Relaxed surfaces of TaCuGe2 (P4/nmm)

Miller indices refer to the conventional cell with roughly a = 3.7 Å, c = 9.0 Å. A slab's termination, or an adsorbate's site, needn't be the most stable one. Unless it was free, the lattice is the bulk crystal's, which may come from another functional.

A (001) slab with H added as an adsorbate (4 Cu, 8 Ge, 1 H and 4 Ta atoms), relaxed in RPBE with the first 8 atoms held:
17
Lattice="3.7336 3.7336 0 -3.7336 3.7336 0 0 0 22.2635" pbc="T T F"
Cu -0.933 0.933 6.253
Cu -2.8 2.8 6.253
Cu 0.933 2.8 6.253
Cu -0.933 4.667 6.253
Ge 0.933 0.933 7.896
Ge 0.933 4.667 7.896
Ta -0.933 2.8 8.67
Ta 2.8 2.8 8.67
Ge 0.935 2.8 10.734
Ge -0.933 4.668 10.734
Ge 2.8 4.666 10.734
Ge 0.932 6.534 10.734
Ta 0.933 0.933 12.784
Ta 0.933 4.667 12.784
Ge -0.933 2.8 13.542
Ge 2.8 2.8 13.813
H 2.8 2.8 15.38

A (001) slab with H added as an adsorbate (4 Cu, 8 Ge, 1 H and 4 Ta atoms), relaxed in RPBE with the first 8 atoms held:
17
Lattice="3.7336 3.7336 0 -3.7336 3.7336 0 0 0 22.2635" pbc="T T F"
Ge -0.933 2.8 6.2
Ge 2.8 2.8 6.2
Ta 0.933 0.933 6.973
Ta 0.933 4.667 6.973
Ge -0.933 0.933 9.034
Ge -2.8 2.8 9.034
Ge 0.933 2.8 9.034
Ge -0.933 4.667 9.034
Ta -0.933 2.8 11.032
Ta 2.8 2.8 11.124
Ge 0.933 0.933 11.92
Ge 0.933 4.667 11.92
Cu -0.933 0.954 13.594
Cu -2.78 2.8 13.594
Cu 0.913 2.8 13.594
Cu -0.933 4.647 13.594
H -0.933 2.8 14.027

A (001) slab with H added as an adsorbate (4 Cu, 8 Ge, 1 H and 4 Ta atoms), relaxed in RPBE with the first 8 atoms held:
17
Lattice="3.7336 3.7336 0 -3.7336 3.7336 0 0 0 22.2635" pbc="T T F"
Ge -0.933 2.8 6.2
Ge 2.8 2.8 6.2
Ta 0.933 0.933 6.973
Ta 0.933 4.667 6.973
Ge -0.933 0.933 9.034
Ge -2.8 2.8 9.034
Ge 0.933 2.8 9.034
Ge -0.933 4.667 9.034
Ta -0.935 2.799 11.084
Ta 2.802 2.802 11.084
Ge 0.935 0.935 11.72
Ge 0.934 4.668 11.992
Cu -0.881 0.933 13.546
Cu 0.933 2.751 13.538
Cu -2.801 2.852 13.546
Cu -0.983 4.667 13.538
H 0.905 0.905 14.256

A (001) slab with Cl added as an adsorbate (1 Cl, 4 Cu, 8 Ge and 4 Ta atoms), relaxed in RPBE with the first 8 atoms held:
17
Lattice="3.7336 3.7336 0 -3.7336 3.7336 0 0 0 22.2635" pbc="T T F"
Ge -0.933 2.8 6.2
Ge 2.8 2.8 6.2
Ta 0.933 0.933 6.973
Ta 0.933 4.667 6.973
Ge -0.933 0.933 9.034
Ge -2.8 2.8 9.034
Ge 0.933 2.8 9.034
Ge -0.933 4.667 9.034
Ta -0.933 2.8 11.085
Ta 2.8 2.8 11.085
Ge 0.933 0.933 11.791
Ge 0.933 4.667 11.926
Cu 0.933 2.811 13.524
Cu -0.922 4.667 13.524
Cu 2.789 4.667 13.524
Cu 0.933 6.523 13.524
Cl 0.933 0.933 15.251

A (001) slab with Cl added as an adsorbate (1 Cl, 4 Cu, 8 Ge and 4 Ta atoms), relaxed in RPBE with the first 8 atoms held:
17
Lattice="3.7336 3.7336 0 -3.7336 3.7336 0 0 0 22.2635" pbc="T T F"
Ge -0.933 2.8 6.2
Ge 2.8 2.8 6.2
Ta 0.933 0.933 6.973
Ta 0.933 4.667 6.973
Ge -0.933 0.933 9.034
Ge -2.8 2.8 9.034
Ge 0.933 2.8 9.034
Ge -0.933 4.667 9.034
Ta -0.933 2.8 11.146
Ta 2.8 2.8 11.062
Ge 0.933 0.933 11.884
Ge 0.933 4.667 11.884
Cu -0.934 0.969 13.546
Cu -2.764 2.8 13.546
Cu 0.897 2.8 13.548
Cu -0.934 4.63 13.548
Cl 2.795 2.795 15.249

A (001) slab with Cl added as an adsorbate (1 Cl, 4 Cu, 8 Ge and 4 Ta atoms), relaxed in RPBE with the first 8 atoms held:
17
Lattice="3.7336 3.7336 0 -3.7336 3.7336 0 0 0 22.2635" pbc="T T F"
Cu -0.933 0.933 6.253
Cu -2.8 2.8 6.253
Cu 0.933 2.8 6.253
Cu -0.933 4.667 6.253
Ge 0.933 0.933 7.896
Ge 0.933 4.667 7.896
Ta -0.933 2.8 8.67
Ta 2.8 2.8 8.67
Ge -0.923 0.934 10.733
Ge -2.8 2.81 10.733
Ge 0.934 2.791 10.734
Ge -0.943 4.667 10.734
Ta 0.935 4.668 12.784
Ta 0.933 0.933 12.886
Ge -0.932 2.802 13.483
Ge 2.8 2.8 13.483
Cl 0.931 0.931 15.42

A (001) slab (4 Cu, 8 Ge and 4 Ta atoms), relaxed in RPBE with the first 8 atoms held:
16
Lattice="3.7336 3.7336 0 -3.7336 3.7336 0 0 0 22.2635" pbc="T T F"
Ge -0.933 2.8 6.2
Ge 2.8 2.8 6.2
Ta 0.933 0.933 6.973
Ta 0.933 4.667 6.973
Ge -0.933 0.933 9.034
Ge -2.8 2.8 9.034
Ge 0.933 2.8 9.034
Ge -0.933 4.667 9.034
Ta -0.933 2.8 11.083
Ta 2.8 2.8 11.083
Ge 0.933 0.933 11.919
Ge 0.933 4.667 11.919
Cu -0.933 0.933 13.554
Cu -2.8 2.8 13.554
Cu 0.933 2.8 13.554
Cu -0.934 4.667 13.554
